Relaxed structures from a DFT study of these cases:
- Cl in place of one Zr atom 1.1 Å below the Si-terminated ZrSi2(021) surface; axes c < a < b
- Cl in place of one Zr atom 4.3 Å below the Si-terminated ZrSi2(021) surface; axes c < a < b
- Cl in place of one Zr atom 4.6 Å below the Si-terminated ZrSi2(021) surface; axes c < a < b

They can include metastable forms, forms that only their symmetry keeps from distorting, and reference structures, such as a clean host or a free molecule. Many lattices were held, and may come from another functional. Learned potentials proposed many of the starting structures, and made any amorphous part.

A slab (1 Cl, 32 Si and 15 Zr atoms), relaxed in rev-vdW-DF2 with the first 16 atoms held:
48
Lattice="8.4584 0 0 -1.6152 7.2137 0 0 0 25.7" pbc="T T F"
Si 7.926 1.775 5.5
Si 7.119 5.381 5.5
Si 4.59 1.028 5.852
Si 3.782 4.634 5.852
Zr 1.922 0.43 6.544
Zr 1.115 4.037 6.544
Zr 6.049 3.248 6.8
Zr 5.241 6.855 6.8
Si 3.381 2.651 7.493
Si 2.574 6.258 7.493
Si 0.045 1.904 7.844
Si -0.763 5.511 7.844
Si 6.331 1.417 8.789
Si 5.524 5.024 8.789
Si 2.995 0.67 9.141
Si 2.187 4.277 9.141
Zr 0.329 0.071 9.853
Zr -0.484 3.681 9.854
Zr 4.457 2.896 10.157
Zr 3.648 6.496 10.17
Si 1.817 2.3 10.761
Si 1.008 5.909 10.752
Si 6.858 1.536 11.132
Si 6.062 5.146 11.131
Si 4.75 1.06 12.177
Si 3.953 4.68 12.207
Si 1.436 0.243 12.427
Si 0.587 4.001 12.431
Zr 6.327 3.345 13.137
Zr 5.569 6.902 13.114
Zr 2.871 2.536 13.448
Si 0.08 1.921 13.531
Zr 2.051 6.142 13.485
Si -0.599 5.538 14.136
Si 5.433 1.197 14.577
Si 4.694 4.872 14.642
Cl 1.12 2.182 15.367
Si 3.298 0.68 15.5
Si 2.536 4.409 15.513
Si 7.225 3.717 15.926
Si 6.547 6.949 15.906
Zr 4.656 2.916 16.539
Zr 3.922 6.607 16.588
Zr 0.496 5.776 16.763
Si 7.071 1.598 17.1
Si 6.261 5.21 17.539
Si 3.218 0.843 17.79
Si 2.5 4.21 17.807

A slab (1 Cl, 32 Si and 15 Zr atoms), relaxed in rev-vdW-DF2 with the first 16 atoms held:
48
Lattice="8.4584 0 0 -1.6152 7.2137 0 0 0 25.7" pbc="T T F"
Si 7.926 1.775 5.5
Si 7.119 5.381 5.5
Si 4.59 1.028 5.852
Si 3.782 4.634 5.852
Zr 1.922 0.43 6.544
Zr 1.115 4.037 6.544
Zr 6.049 3.248 6.8
Zr 5.241 6.855 6.8
Si 3.381 2.651 7.493
Si 2.574 6.258 7.493
Si 0.045 1.904 7.844
Si -0.763 5.511 7.844
Si 6.331 1.417 8.789
Si 5.524 5.024 8.789
Si 2.995 0.67 9.141
Si 2.187 4.277 9.141
Zr 0.325 0.068 9.834
Zr -0.49 3.681 9.834
Zr 4.458 2.893 10.148
Zr 3.653 6.499 10.146
Si 1.788 2.296 10.775
Si 0.984 5.903 10.804
Si 6.913 1.549 11.145
Si 6.096 5.154 11.149
Si 4.756 1.056 12.12
Si 3.941 4.684 12.125
Si 1.398 0.308 12.43
Si 0.584 3.927 12.431
Zr 5.583 6.944 13.136
Zr 6.378 3.314 13.155
Zr 2.861 2.54 13.367
Zr 2.051 6.141 13.455
Si 0.25 1.952 14.135
Si -0.597 5.549 14.074
Si 5.256 1.167 14.464
Si 4.481 4.806 14.472
Si 3.006 0.813 15.436
Si 2.252 4.161 15.424
Si 6.636 7.104 15.74
Si 7.416 3.622 15.764
Zr 4.696 2.962 16.406
Zr 3.912 6.551 16.409
Zr 0.519 5.799 16.75
Si 7.14 1.593 17.038
Si 6.318 5.224 17.29
Si 3.324 0.886 17.726
Si 2.569 4.23 17.705
Cl 7.981 1.766 18.948

A slab (1 Cl, 32 Si and 15 Zr atoms), relaxed in rev-vdW-DF2 with the first 16 atoms held:
48
Lattice="8.4584 0 0 -1.6152 7.2137 0 0 0 25.7" pbc="T T F"
Si 7.926 1.775 5.5
Si 7.119 5.381 5.5
Si 4.59 1.028 5.852
Si 3.782 4.634 5.852
Zr 1.922 0.43 6.544
Zr 1.115 4.037 6.544
Zr 6.049 3.248 6.8
Zr 5.241 6.855 6.8
Si 3.381 2.651 7.493
Si 2.574 6.258 7.493
Si 0.045 1.904 7.844
Si -0.763 5.511 7.844
Si 6.331 1.417 8.789
Si 5.524 5.024 8.789
Si 2.995 0.67 9.141
Si 2.187 4.277 9.141
Zr 0.322 0.083 9.835
Zr -0.488 3.665 9.837
Zr 4.468 2.896 10.139
Zr 3.66 6.503 10.182
Si 1.82 2.304 10.832
Si 1.008 5.907 10.762
Si 6.836 1.521 11.14
Si 6.042 5.149 11.126
Si 4.64 1.161 12.205
Si 3.894 4.545 12.221
Si 1.446 0.179 12.366
Si 0.584 4.057 12.372
Zr 6.425 3.355 13.115
Zr 5.618 6.913 13.131
Zr 2.142 6.166 13.448
Cl 1.983 2.337 14.052
Si -0.541 5.564 14.118
Si -0.185 1.837 14.319
Si 5.434 1.244 14.506
Si 4.68 4.813 14.544
Si 3.462 0.698 15.573
Si 2.635 4.452 15.557
Si 7.513 3.619 15.89
Si 6.751 7.153 15.913
Zr 1.436 2.215 16.641
Zr 4.868 2.982 16.598
Zr 0.607 5.805 16.64
Zr 4.107 6.609 16.588
Si 7.273 1.635 17.406
Si 6.452 5.226 17.446
Si 3.559 0.762 17.888
Si 2.738 4.432 17.877

A slab (1 Cl, 32 Si and 15 Zr atoms), relaxed in rev-vdW-DF2 with the first 16 atoms held:
48
Lattice="8.4584 0 0 -1.6152 7.2137 0 0 0 25.7" pbc="T T F"
Si 7.926 1.775 5.5
Si 7.119 5.381 5.5
Si 4.59 1.028 5.852
Si 3.782 4.634 5.852
Zr 1.922 0.43 6.544
Zr 1.115 4.037 6.544
Zr 6.049 3.248 6.8
Zr 5.241 6.855 6.8
Si 3.381 2.651 7.493
Si 2.574 6.258 7.493
Si 0.045 1.904 7.844
Si -0.763 5.511 7.844
Si 6.331 1.417 8.789
Si 5.524 5.024 8.789
Si 2.995 0.67 9.141
Si 2.187 4.277 9.141
Zr 0.309 0.073 9.85
Zr -0.508 3.668 9.864
Zr 4.462 2.895 10.122
Zr 3.643 6.498 10.17
Si 1.795 2.305 10.595
Si 1.011 5.909 10.753
Si 6.824 1.512 11.175
Si 6.013 5.149 11.169
Si 4.631 1.116 12.167
Si 3.852 4.563 12.174
Si -0.373 7.192 12.444
Si 0.352 4.13 12.458
Cl 1.89 2.248 13.056
Zr 6.282 3.302 13.178
Zr 5.455 6.898 13.207
Zr 1.974 6.12 13.45
Si -0.756 5.519 14.257
Si 5.167 1.186 14.514
Si -0.189 1.853 14.489
Si 4.394 4.737 14.523
Si 3.031 0.738 15.447
Si 2.245 4.213 15.415
Si 7.244 3.586 15.985
Si 6.482 7.056 15.986
Zr 4.539 2.919 16.537
Zr 3.753 6.512 16.493
Zr 1.14 2.148 16.844
Zr 0.363 5.754 16.758
Si 6.96 1.546 17.384
Si 6.147 5.161 17.514
Si 3.335 0.702 17.796
Si 2.501 4.389 17.774

A slab (1 Cl, 32 Si and 15 Zr atoms), relaxed in rev-vdW-DF2 with the first 16 atoms held:
48
Lattice="8.4584 0 0 -1.6152 7.2137 0 0 0 25.7" pbc="T T F"
Si 7.926 1.775 5.5
Si 7.119 5.381 5.5
Si 4.59 1.028 5.852
Si 3.782 4.634 5.852
Zr 1.922 0.43 6.544
Zr 1.115 4.037 6.544
Zr 6.049 3.248 6.8
Zr 5.241 6.855 6.8
Si 3.381 2.651 7.493
Si 2.574 6.258 7.493
Si 0.045 1.904 7.844
Si -0.763 5.511 7.844
Si 6.331 1.417 8.789
Si 5.524 5.024 8.789
Si 2.995 0.67 9.141
Si 2.187 4.277 9.141
Zr 0.268 0.062 9.832
Zr -0.492 3.676 9.815
Zr 4.464 2.887 10.133
Zr 3.634 6.502 10.141
Si 0.962 5.93 10.744
Si 1.791 2.267 10.755
Si 6.869 1.627 11.205
Si 6.102 5.067 11.2
Si 4.748 1.097 12.154
Si 3.958 4.64 12.151
Si 0.636 3.933 12.277
Si 1.336 0.293 12.366
Zr 5.479 6.907 13.127
Zr 2.77 2.531 13.412
Zr 1.98 6.112 13.383
Cl 7.003 3.479 13.91
Si 0.221 1.746 14.145
Si -0.663 5.747 14.172
Si 5.202 1.227 14.49
Si 4.41 4.722 14.489
Si 3.043 0.667 15.409
Si 2.217 4.305 15.415
Si 6.453 7.138 15.854
Zr 4.528 2.911 16.537
Zr 3.743 6.523 16.463
Zr 1.174 2.141 16.728
Zr 0.343 5.781 16.739
Si 7.263 3.527 16.757
Si 6.944 1.362 17.497
Si 6.042 5.34 17.503
Si 3.297 0.731 17.76
Si 2.516 4.365 17.751
